Relaxed structures: Im-3m Li(110) on P-62m Pd2Si(10-10)

11 cells of Li(110) on 4 of Pd2Si(10-10), with [3-31] along [1-213]; the film is strained by −0.2% and −3.6% in the plane and +0.8% along its normal. The learned potential PET-MAD placed the film on the substrate, for up to three pairs of terminations. DFT then relaxed up to 6 Å on each side of the interface, with the rest of the substrate held and the rest of the film rigid, and the same atoms of each slab alone.

The interface (Li55Pd72Si36), relaxed in r2SCAN+rVV10:
163
Lattice="3.4917 6.4656 0 -10.4752 6.4656 0 0 0 40.32" pbc="T T F"
Pd -6.987 4.78 6.819
Pd -3.495 4.78 6.819
Pd -0.003 4.78 6.819
Pd -6.987 11.245 6.819
Si -1.747 3.169 7.079
Si -8.73 9.635 7.079
Si -5.239 9.635 7.079
Si -1.747 9.635 7.079
Pd -8.732 7.233 7.294
Pd -5.24 7.233 7.294
Pd -1.748 7.233 7.294
Pd 1.743 7.233 7.294
Pd -3.493 2.493 8.781
Pd -0.001 2.493 8.781
Si -6.986 6.455 8.761
Si -3.494 6.455 8.761
Si -0.002 6.455 8.761
Pd -6.985 8.958 8.781
Pd -3.493 8.958 8.781
Si -6.986 12.921 8.761
Pd -5.24 4.771 8.949
Pd -1.748 4.771 8.949
Pd 1.744 4.771 8.949
Pd -5.24 11.237 8.949
Pd -8.731 7.324 10.296
Pd -5.239 7.324 10.296
Pd -1.748 7.324 10.296
Pd 1.744 7.324 10.296
Si -1.738 3.208 10.72
Si -8.722 9.674 10.72
Si -5.23 9.674 10.72
Si -1.738 9.674 10.72
Pd -6.984 5.247 11.088
Pd -3.492 5.247 11.088
Pd -0.001 5.247 11.088
Pd -6.984 11.713 11.088
Pd 0 1.961 12.212
Pd -6.983 8.427 12.212
Pd -3.492 8.427 12.212
Pd 0 8.427 12.212
Si -8.729 6.466 12.548
Si -5.238 6.466 12.548
Si -1.746 6.466 12.548
Si 1.746 6.466 12.548
Pd -5.238 4.089 12.932
Pd -1.746 4.089 12.932
Pd 1.746 4.089 12.932
Pd -5.238 10.555 12.932
Pd -1.746 1.52 14.415
Si -3.492 3.233 14.415
Si 0 3.233 14.415
Pd -6.984 5.777 14.415
Pd -3.492 5.777 14.415
Pd 0 5.777 14.415
Pd -8.729 7.986 14.415
Pd -5.238 7.986 14.415
Pd -1.746 7.986 14.415
Si -6.984 9.698 14.415
Si -3.492 9.698 14.415
Pd -6.983 12.242 14.415
Pd -5.238 4.089 15.898
Pd -1.746 4.089 15.898
Pd 1.746 4.089 15.898
Pd -5.238 10.555 15.898
Si -8.729 6.466 16.281
Si -5.238 6.466 16.281
Si -1.746 6.466 16.281
Si 1.746 6.466 16.281
Pd 0 1.961 16.618
Pd -6.983 8.427 16.618
Pd -3.492 8.427 16.618
Pd 0 8.427 16.618
Pd -3.502 5.259 17.727
Pd -0.001 5.254 17.749
Pd -6.983 5.261 17.761
Pd -6.971 11.684 17.765
Si -1.72 3.218 18.118
Si -8.727 9.693 18.132
Si -5.225 9.709 18.139
Si -1.773 9.702 18.125
Pd -1.804 7.329 18.543
Pd 1.806 7.31 18.544
Pd -8.778 7.329 18.558
Pd -5.193 7.342 18.552
Pd -3.487 2.555 19.832
Pd -5.198 4.807 19.935
Pd -1.794 4.796 19.916
Pd 1.774 4.792 19.943
Si -0.005 6.413 19.93
Pd -6.971 9.036 19.906
Pd -0.007 2.541 20.032
Si -6.971 6.445 19.969
Pd -3.48 9.021 20.043
Pd -5.245 11.275 19.962
Si 0.006 0.036 20.219
Si -3.489 6.523 20.195
Pd -8.569 7.289 21.532
Pd -5.378 7.297 21.526
Pd -1.574 7.286 21.493
Pd 1.56 7.27 21.499
Si -1.874 3.204 21.744
Si -5.143 3.21 21.753
Si -8.71 9.684 21.78
Si -5.278 9.696 21.793
Pd -0.056 4.734 22.131
Pd -6.943 4.752 22.18
Pd -3.5 4.923 22.211
Pd -6.993 11.326 22.213
Li -0.063 1.776 23.016
Li -3.441 8.298 23.051
Li 0.017 8.361 23.388
Li -6.992 8.503 23.354
Li 1.598 6.066 23.762
Li -8.741 6.183 23.838
Li -1.735 6.223 23.793
Li -5.388 6.308 23.849
Li -1.65 3.745 24.207
Li -5.14 3.815 24.204
Li 1.508 3.595 24.265
Li -4.962 10.131 24.276
Li -0.821 0.903 26.196
Li -3.45 5.656 26.225
Li -7.045 10.939 26.24
Li -6.833 5.09 26.332
Li -0.235 6.453 26.308
Li -2.608 8.548 26.315
Li -8.39 7.818 26.379
Li -5.505 8.11 26.418
Li -3.209 2.84 26.495
Li -0.098 3.693 26.597
Li -1.989 1.779 28.875
Li 0.868 2.367 28.875
Li -4.528 4.13 28.875
Li -1.671 4.718 28.875
Li 1.186 5.305 28.875
Li -7.067 6.481 28.875
Li -4.211 7.069 28.875
Li -1.354 7.657 28.875
Li -6.75 9.42 28.875
Li -3.893 10.008 28.875
Li -6.433 12.359 28.875
Li -0.72 0.605 31.301
Li -3.259 2.956 31.301
Li -0.402 3.543 31.301
Li -5.799 5.307 31.301
Li -2.942 5.895 31.301
Li -0.085 6.482 31.301
Li -8.338 7.658 31.301
Li -5.481 8.246 31.301
Li -2.624 8.834 31.301
Li -8.021 10.597 31.301
Li -5.164 11.185 31.301
Li -1.989 1.788 33.673
Li 0.867 2.376 33.673
Li -4.529 4.139 33.673
Li -1.672 4.727 33.673
Li 1.185 5.315 33.673
Li -7.068 6.49 33.673
Li -4.211 7.078 33.673
Li -1.355 7.666 33.673
Li -6.751 9.429 33.673
Li -3.894 10.017 33.673
Li -6.433 12.368 33.673

The strained slab of Im-3m Li(110) alone (Li55), relaxed in r2SCAN+rVV10:
55
Lattice="3.4917 6.4656 0 -10.4752 6.4656 0 0 0 23.04" pbc="T T F"
Li -1.985 1.745 6.659
Li 0.872 2.333 6.659
Li -4.524 4.096 6.659
Li -1.667 4.684 6.659
Li 1.19 5.271 6.659
Li -7.064 6.447 6.659
Li -4.207 7.035 6.659
Li -1.35 7.623 6.659
Li -6.746 9.386 6.659
Li -3.889 9.974 6.659
Li -6.429 12.325 6.659
Li -0.715 0.564 9.072
Li -3.254 2.915 9.072
Li -0.397 3.503 9.072
Li -5.794 5.266 9.072
Li -2.937 5.854 9.072
Li -0.08 6.442 9.072
Li -8.333 7.617 9.072
Li -5.476 8.205 9.072
Li -2.619 8.793 9.072
Li -8.016 10.556 9.072
Li -5.159 11.144 9.072
Li -1.985 1.736 11.517
Li 0.872 2.324 11.517
Li -4.524 4.087 11.517
Li -1.667 4.675 11.517
Li 1.19 5.263 11.517
Li -7.064 6.438 11.517
Li -4.207 7.026 11.517
Li -1.35 7.614 11.517
Li -6.746 9.377 11.517
Li -3.889 9.965 11.517
Li -6.429 12.316 11.517
Li -0.716 0.562 13.944
Li -3.255 2.913 13.944
Li -0.398 3.501 13.944
Li -5.795 5.264 13.944
Li -2.938 5.852 13.944
Li -0.081 6.44 13.944
Li -8.334 7.615 13.944
Li -5.477 8.203 13.944
Li -2.62 8.791 13.944
Li -8.017 10.554 13.944
Li -5.16 11.142 13.944
Li -1.985 1.745 16.316
Li 0.871 2.333 16.316
Li -4.525 4.096 16.316
Li -1.668 4.684 16.316
Li 1.189 5.272 16.316
Li -7.064 6.448 16.316
Li -4.207 7.035 16.316
Li -1.351 7.623 16.316
Li -6.747 9.386 16.316
Li -3.89 9.974 16.316
Li -6.429 12.325 16.316

The interface (Li55Pd72Si36), relaxed in r2SCAN+rVV10:
163
Lattice="3.4917 6.4656 0 -10.4752 6.4656 0 0 0 40.32" pbc="T T F"
Pd -1.746 1.715 6.933
Pd -8.729 8.18 6.933
Pd -5.238 8.18 6.933
Pd -1.746 8.18 6.933
Si -3.49 3.35 6.995
Si 0.001 3.35 6.995
Si -6.982 9.816 6.995
Si -3.49 9.816 6.995
Pd -6.982 5.903 7.257
Pd -3.49 5.903 7.257
Pd 0.002 5.903 7.257
Pd -6.982 12.369 7.257
Pd -5.237 4.128 8.434
Pd -1.746 4.128 8.434
Pd 1.746 4.128 8.434
Pd -5.237 10.594 8.434
Si -8.727 6.555 8.768
Si -5.236 6.555 8.768
Si -1.744 6.555 8.768
Si 1.748 6.555 8.768
Pd 0 2.016 9.182
Pd -6.984 8.481 9.182
Pd -3.492 8.481 9.182
Pd 0 8.481 9.182
Pd -6.983 5.158 10.363
Pd -3.491 5.158 10.363
Pd 0 5.158 10.363
Pd -6.983 11.624 10.363
Si -5.234 3.237 10.682
Si -1.742 3.237 10.682
Si 1.749 3.237 10.682
Si -5.234 9.702 10.682
Pd -8.73 7.308 11.038
Pd -5.238 7.308 11.038
Pd -1.746 7.308 11.038
Pd 1.746 7.308 11.038
Si 0 0 12.528
Pd -3.492 2.544 12.528
Pd 0 2.544 12.528
Pd -5.238 4.753 12.528
Pd -1.746 4.753 12.528
Pd 1.746 4.753 12.528
Si -6.983 6.466 12.528
Si -3.492 6.466 12.528
Si 0 6.466 12.528
Pd -6.983 9.009 12.528
Pd -3.492 9.009 12.528
Pd -5.238 11.219 12.528
Pd -8.729 7.322 14.011
Pd -5.238 7.322 14.011
Pd -1.746 7.322 14.011
Pd 1.746 7.322 14.011
Si -5.238 3.233 14.395
Si -1.746 3.233 14.395
Si 1.746 3.233 14.395
Si -5.238 9.698 14.395
Pd -6.984 5.194 14.732
Pd -3.492 5.194 14.732
Pd 0 5.194 14.732
Pd -6.983 11.659 14.732
Pd 0 1.961 15.925
Pd -6.983 8.427 15.925
Pd -3.492 8.427 15.925
Pd 0 8.427 15.925
Si -8.729 6.466 16.261
Si -5.238 6.466 16.261
Si -1.746 6.466 16.261
Si 1.746 6.466 16.261
Pd -5.238 4.089 16.645
Pd -1.746 4.089 16.645
Pd 1.746 4.089 16.645
Pd -5.238 10.555 16.645
Pd -3.483 5.792 18.048
Pd -6.982 12.259 18.044
Pd -1.705 1.522 18.146
Si -3.486 3.216 18.089
Si 0.002 3.252 18.134
Pd -6.975 5.819 18.101
Pd 0.001 5.814 18.113
Pd -5.199 7.991 18.146
Pd -1.778 7.99 18.143
Si -6.982 9.693 18.095
Si -3.49 9.725 18.129
Pd -8.76 7.988 18.151
Pd -5.215 4.133 19.538
Pd -5.25 10.615 19.546
Pd -1.764 4.121 19.555
Pd 1.75 4.137 19.554
Si -1.802 6.457 20.045
Si -8.743 6.478 20.078
Si -5.198 6.468 20.054
Si 1.783 6.467 20.062
Pd -6.983 8.436 20.256
Pd 0 8.391 20.251
Pd 0.003 1.97 20.421
Pd -3.491 8.474 20.402
Si -5.128 3.187 21.716
Si -1.885 3.191 21.744
Pd -6.968 4.918 21.662
Pd -0.035 4.879 21.701
Pd -3.515 5.108 21.654
Si -8.656 9.666 21.739
Si -5.353 9.696 21.732
Pd -6.996 11.57 21.659
Pd -5.366 7.34 22.245
Pd -1.623 7.296 22.243
Pd -8.538 7.32 22.284
Pd 1.601 7.3 22.274
Li -3.495 9.09 23.337
Li -0.033 2.609 23.416
Li -3.53 2.584 23.619
Li -6.996 9.173 23.602
Li -5.221 4.739 23.72
Li -1.803 4.727 23.749
Li 1.737 4.774 23.722
Li -5.175 11.231 23.736
Li 0.068 0.136 23.835
Li -3.489 6.674 23.89
Li -0.037 6.54 24.044
Li -6.867 6.624 24.09
Li -8.702 7.982 25.969
Li -5.223 8.616 25.973
Li 1.822 7.36 26.054
Li -2.153 9.294 26.068
Li -2.722 3.591 26.322
Li 0.258 4.161 26.277
Li -1.748 6.523 26.323
Li -7.151 11.095 26.314
Li -7.684 5.113 26.424
Li -4.768 5.8 26.396
Li -1.12 2.338 28.75
Li -6.516 4.101 28.75
Li -3.659 4.689 28.75
Li -0.802 5.277 28.75
Li 2.055 5.864 28.75
Li -9.055 6.452 28.75
Li -6.199 7.04 28.75
Li -3.342 7.628 28.75
Li -0.485 8.216 28.75
Li -8.738 9.391 28.75
Li -5.881 9.979 28.75
Li 0.149 1.163 31.177
Li -2.391 3.515 31.177
Li 0.466 4.102 31.177
Li -7.787 5.278 31.177
Li -4.93 5.866 31.177
Li -2.073 6.454 31.177
Li 0.784 7.041 31.177
Li -7.469 8.217 31.177
Li -4.613 8.805 31.177
Li -1.756 9.393 31.177
Li -7.152 11.156 31.177
Li -1.121 2.347 33.548
Li -6.517 4.11 33.548
Li -3.66 4.698 33.548
Li -0.803 5.286 33.548
Li 2.054 5.874 33.548
Li -9.056 6.461 33.548
Li -6.2 7.049 33.548
Li -3.343 7.637 33.548
Li -0.486 8.225 33.548
Li -8.739 9.4 33.548
Li -5.882 9.988 33.548

The interface (Li55Pd72Si36), relaxed in r2SCAN+rVV10:
163
Lattice="3.4917 6.4656 0 -10.4752 6.4656 0 0 0 40.32" pbc="T T F"
Pd -5.242 4.073 6.708
Pd -1.75 4.073 6.708
Pd 1.741 4.073 6.708
Pd -5.242 10.538 6.708
Si -8.729 6.448 7.127
Si -5.237 6.448 7.127
Si -1.745 6.448 7.127
Si 1.747 6.448 7.127
Pd -0.001 1.794 7.377
Pd -6.984 8.26 7.377
Pd -3.492 8.26 7.377
Pd -0.001 8.26 7.377
Pd -6.984 5.278 8.542
Pd -3.492 5.278 8.542
Pd -0.001 5.278 8.542
Pd -6.984 11.744 8.542
Si -5.232 3.245 8.844
Si -1.74 3.245 8.844
Si 1.752 3.245 8.844
Si -5.232 9.711 8.844
Pd -8.73 7.366 9.361
Pd -5.239 7.366 9.361
Pd -1.747 7.366 9.361
Pd 1.745 7.366 9.361
Pd -5.237 4.751 10.731
Pd -1.746 4.751 10.731
Pd 1.746 4.751 10.731
Pd -5.237 11.217 10.731
Pd -3.492 2.581 10.813
Pd 0 2.581 10.813
Si -6.984 6.459 10.789
Si -3.492 6.459 10.789
Si 0 6.459 10.789
Pd -6.984 9.047 10.813
Pd -3.492 9.047 10.813
Si -6.984 12.924 10.789
Pd -8.729 7.322 12.238
Pd -5.238 7.322 12.238
Pd -1.746 7.322 12.238
Pd 1.746 7.322 12.238
Si -5.238 3.233 12.622
Si -1.746 3.233 12.622
Si 1.746 3.233 12.622
Si -5.238 9.698 12.622
Pd -6.984 5.194 12.958
Pd -3.492 5.194 12.958
Pd 0 5.194 12.958
Pd -6.983 11.659 12.958
Pd 0 1.961 14.152
Pd -6.983 8.427 14.152
Pd -3.492 8.427 14.152
Pd 0 8.427 14.152
Si -8.729 6.466 14.488
Si -5.238 6.466 14.488
Si -1.746 6.466 14.488
Si 1.746 6.466 14.488
Pd -5.238 4.089 14.872
Pd -1.746 4.089 14.872
Pd 1.746 4.089 14.872
Pd -5.238 10.555 14.872
Pd -1.746 1.52 16.355
Si -3.492 3.233 16.355
Si 0 3.233 16.355
Pd -6.984 5.777 16.355
Pd -3.492 5.777 16.355
Pd 0 5.777 16.355
Pd -8.729 7.986 16.355
Pd -5.238 7.986 16.355
Pd -1.746 7.986 16.355
Si -6.984 9.698 16.355
Si -3.492 9.698 16.355
Pd -6.983 12.242 16.355
Pd -5.21 4.085 17.843
Pd 1.747 4.064 17.844
Pd -5.272 10.537 17.849
Pd -1.766 4.074 17.853
Si -8.741 6.431 18.18
Si 1.809 6.448 18.193
Si -5.187 6.469 18.24
Si -1.82 6.482 18.224
Pd 0.005 1.956 18.501
Pd -0.004 8.312 18.526
Pd -6.983 8.332 18.562
Pd -3.502 8.459 18.564
Pd -0.009 5.412 19.619
Pd -6.979 5.238 19.701
Pd -3.456 5.259 19.75
Pd -7.059 11.482 19.839
Si -5.316 3.35 20.121
Si -1.393 3.345 20.125
Si 1.517 3.271 20.138
Si -5.248 9.726 20.134
Pd -8.852 7.253 20.404
Pd 1.862 7.335 20.418
Pd -5.201 7.346 20.51
Pd -1.783 7.417 20.491
Pd -3.347 2.788 21.374
Pd -7.131 9.084 21.589
Si -7.037 6.519 21.83
Pd -3.486 9.104 21.831
Pd 0.031 2.415 21.935
Si 0.05 6.782 21.898
Pd -5.212 4.914 22.005
Pd 1.516 4.881 22.012
Pd -1.586 4.955 21.985
Pd -5.201 11.28 22
Si -7.028 12.815 21.997
Si -3.42 6.59 22.061
Li -5.624 7.85 23.409
Li -1.186 8.868 23.398
Li -8.754 7.403 23.595
Li -1.873 2.982 23.66
Li -6.866 10.7 23.809
Li -6.973 4.628 23.912
Li 1.882 6.826 23.92
Li 0.811 3.647 24.075
Li -3.709 5.059 24.085
Li -0.876 5.972 24.225
Li -3.324 8.009 24.334
Li -0.196 1.863 26.364
Li -5.448 3.497 26.412
Li -8.192 5.957 26.391
Li -5.307 6.482 26.369
Li 0.348 7.778 26.381
Li -7.752 8.892 26.406
Li -4.905 9.487 26.428
Li -2.532 4.129 26.525
Li -7.519 11.864 26.464
Li 0.23 4.826 26.674
Li -2.419 6.988 26.71
Li -1.423 2.992 28.961
Li 1.433 3.58 28.961
Li -6.82 4.755 28.961
Li -3.963 5.343 28.961
Li -1.106 5.931 28.961
Li 1.751 6.519 28.961
Li -9.359 7.106 28.961
Li -6.502 7.694 28.961
Li -3.646 8.282 28.961
Li -0.789 8.87 28.961
Li -6.185 10.633 28.961
Li -0.155 1.818 31.388
Li -5.551 3.581 31.388
Li -2.694 4.169 31.388
Li 0.163 4.757 31.388
Li -8.091 5.932 31.388
Li -5.234 6.52 31.388
Li -2.377 7.108 31.388
Li 0.48 7.696 31.388
Li -7.773 8.871 31.388
Li -4.916 9.459 31.388
Li -7.456 11.81 31.388
Li -1.424 3.001 33.76
Li 1.433 3.589 33.76
Li -6.821 4.764 33.76
Li -3.964 5.352 33.76
Li -1.107 5.94 33.76
Li 1.75 6.528 33.76
Li -9.36 7.116 33.76
Li -6.503 7.703 33.76
Li -3.646 8.291 33.76
Li -0.789 8.879 33.76
Li -6.186 10.642 33.76
